Relaxed surfaces of BiAl5Sb4 (R3m)

Miller indices refer to the conventional cell with roughly a = 4.3 Å, c = 53.2 Å. A slab's termination, or an adsorbate's site, needn't be the most stable one. Unless it was free, the lattice is the bulk crystal's, which may come from another functional.

A (11-20) slab (25 Al, 5 Bi and 20 Sb atoms), relaxed in r2SCAN+rVV10:
50
Lattice="7.5853 0 0 2.5284 17.8742 0 0 0 23.2187" pbc="T T F"
Bi 10.009 17.792 6.804
Sb 4.997 3.544 6.997
Sb 2.465 7.08 7.002
Sb 7.526 10.624 7.004
Sb 4.997 14.161 6.995
Al 4.755 16.705 7.688
Al 7.3 2.475 7.753
Al 4.768 6.051 7.789
Al 2.243 9.588 7.792
Al 7.302 13.135 7.785
Al 3.921 2.81 9.342
Al 1.389 6.336 9.347
Al 9.019 17.005 9.268
Bi 3.921 0.061 9.386
Sb 1.378 3.658 9.431
Sb 6.446 7.224 9.446
Al 6.455 9.899 9.357
Sb 3.92 10.767 9.445
Al 3.93 13.442 9.351
Sb 8.985 14.33 9.428
Bi 0.072 0.02 11.609
Al 7.678 2.774 11.609
Sb 5.129 3.636 11.609
Al 5.147 6.32 11.609
Sb 2.598 7.177 11.609
Al 2.623 9.862 11.609
Sb 7.672 10.754 11.609
Al 7.693 13.442 11.609
Sb 5.142 14.285 11.609
Al 5.177 16.964 11.609
Bi 3.921 0.061 13.833
Sb 1.378 3.658 13.788
Sb 6.446 7.224 13.773
Sb 3.92 10.767 13.774
Sb 8.985 14.33 13.791
Al 3.921 2.81 13.876
Al 1.389 6.336 13.872
Al 6.455 9.899 13.862
Al 3.93 13.442 13.868
Al 9.019 17.005 13.951
Al 4.768 6.051 15.43
Al 2.243 9.588 15.427
Al 7.302 13.135 15.433
Al 7.3 2.475 15.466
Al 4.755 16.705 15.531
Sb 4.997 3.544 16.222
Sb 2.465 7.08 16.217
Sb 7.526 10.624 16.215
Sb 4.997 14.161 16.223
Bi 10.009 17.792 16.415

A (0 1 -1 20) slab (25 Al, 5 Bi and 20 Sb atoms), relaxed in r2SCAN+rVV10 with the first 10 atoms held:
50
Lattice="4.3794 0 0 0 30.9641 0 0 0 23.3216" pbc="T T F"
Sb 2.19 3.06 11.646
Al 0 7.697 11.636
Sb 2.19 9.235 11.621
Al 0 13.871 11.609
Al 0 1.522 11.661
Bi 2.19 15.461 11.669
Al 0 20.137 11.713
Sb 2.19 21.674 11.696
Al 0 26.311 11.687
Sb 2.19 27.849 11.672
Bi 2.19 22.028 6.919
Sb 2.19 15.593 7.022
Sb 2.19 3.22 7.063
Sb 2.19 9.401 7.055
Sb 2.19 28.009 7.091
Al 0 20.667 7.743
Al 0 1.96 7.848
Al 0 8.136 7.835
Al 0 14.339 7.818
Al 0 26.751 7.883
Al 2.19 16.941 9.335
Al 2.19 4.543 9.395
Al 2.19 10.735 9.379
Al 2.19 23.163 9.445
Al 2.19 29.335 9.423
Sb 0 6.087 9.484
Sb 0 12.277 9.456
Bi 0 18.569 9.452
Sb 0 24.71 9.546
Sb 0 30.88 9.509
Sb 0 6.099 13.782
Bi 0 12.265 13.844
Sb 0 30.9 13.823
Al 2.19 4.557 13.883
Al 2.19 10.631 13.931
Sb 0 18.532 13.864
Al 2.19 23.187 13.929
Sb 0 24.73 13.852
Al 2.19 29.354 13.909
Al 2.19 16.99 13.979
Al 0 1.996 15.463
Al 0 8.068 15.529
Al 0 14.394 15.512
Al 0 20.601 15.495
Al 0 26.79 15.491
Sb 2.19 3.266 16.233
Sb 2.19 15.66 16.302
Sb 2.19 21.869 16.264
Sb 2.19 28.059 16.259
Bi 2.19 9.394 16.407

A (11-23) slab (25 Al, 5 Bi and 20 Sb atoms), relaxed in r2SCAN+rVV10 with the first 20 atoms held:
50
Lattice="7.5853 0 0 -1.2642 18.0078 0 0 0 25.2095" pbc="T T F"
Al 6.321 9.46 10.598
Sb 3.793 10.329 10.704
Al 3.793 12.977 11.029
Sb 1.264 13.847 11.135
Al 1.264 16.493 11.459
Bi 6.321 17.453 11.577
Al 0 2.16 11.909
Sb 5.057 3.027 12.016
Al 5.057 5.676 12.34
Sb 2.528 6.545 12.447
Al 2.528 9.193 12.771
Sb 0 10.063 12.878
Al 0 12.711 13.202
Sb 5.057 13.581 13.309
Al 5.057 16.226 13.633
Bi 2.528 17.186 13.75
Al 3.793 1.894 14.083
Sb 1.264 2.761 14.189
Al 1.264 5.41 14.514
Sb 6.321 6.279 14.62
Bi -0.348 17.773 7.422
Sb 5.04 3.298 7.469
Sb 2.443 6.888 7.849
Al 7.37 2.176 8.181
Sb -0.167 10.408 8.328
Al 4.752 5.726 8.508
Sb 4.875 13.977 8.758
Al 2.153 9.287 8.926
Al 5.265 16.612 9.14
Bi 2.372 17.647 9.214
Al -0.415 12.834 9.345
Al 3.856 2.343 9.701
Sb 1.369 3.332 9.933
Al 1.324 5.982 10.111
Sb 6.363 6.802 10.302
Al 6.358 8.936 15.006
Sb 3.82 9.796 15.024
Al 3.799 12.426 15.419
Sb 1.264 13.321 15.468
Al 7.128 1.49 15.735
Al 1.654 15.91 16.009
Al 4.604 4.938 16.099
Bi -1.162 16.846 16.133
Al 2.1 8.482 16.528
Sb 4.785 2.337 16.564
Sb 2.298 5.881 16.964
Al -0.473 12.023 16.974
Al 4.175 15.457 17.01
Sb -0.204 9.427 17.44
Sb 4.793 12.981 17.836

A (11-26) slab (25 Al, 5 Bi and 20 Sb atoms), relaxed in r2SCAN+rVV10 with the first 22 atoms held:
50
Lattice="7.5853 0 0 2.5284 18.4028 0 0 0 26.5697" pbc="T T F"
Al 6.321 8.996 11.043
Sb 3.793 9.847 11.251
Al 7.585 1.593 11.484
Sb 5.057 2.441 11.691
Al 3.793 12.438 11.886
Sb 8.849 13.289 12.095
Al 5.057 5.034 12.327
Sb 2.528 5.884 12.535
Al 8.849 15.878 12.729
Bi 6.321 16.817 12.959
Al 2.528 8.475 13.17
Sb 7.585 9.326 13.378
Al 3.793 1.071 13.61
Sb 1.264 1.92 13.818
Al 7.585 11.917 14.013
Sb 5.057 12.768 14.222
Al 1.264 4.512 14.453
Sb 6.321 5.363 14.662
Al 5.057 15.357 14.856
Bi 2.528 16.296 15.086
Al 6.321 7.954 15.297
Sb 3.793 8.804 15.505
Sb 5.434 3.833 7.16
Sb 1.859 6.848 8.005
Al 4.259 5.761 8.531
Al 7.425 4.858 8.663
Sb 7.287 10.347 8.92
Sb 1.282 2.613 9.303
Al 3.979 3.187 9.361
Al 1.891 9.052 9.516
Sb 4.797 13.763 9.775
Al 2.24 5.059 10.081
Al 7.092 12.592 10.264
Sb 6.072 6.459 10.368
Bi 9.798 17.356 10.558
Al 4.527 16.072 11.037
Al 7.131 0.557 15.212
Al 4.627 3.869 15.972
Sb 4.795 1.242 16.127
Al 3.817 11.39 16.192
Sb 8.882 12.344 16.358
Al 2.137 7.213 16.779
Sb 2.318 4.613 16.947
Al 8.874 14.937 17.186
Bi 6.176 16.114 17.3
Al 7.293 10.619 17.564
Sb 7.438 8.029 17.762
Al 4.969 13.808 18.247
Sb 4.974 11.266 18.631
Bi 3.198 15.602 19.117
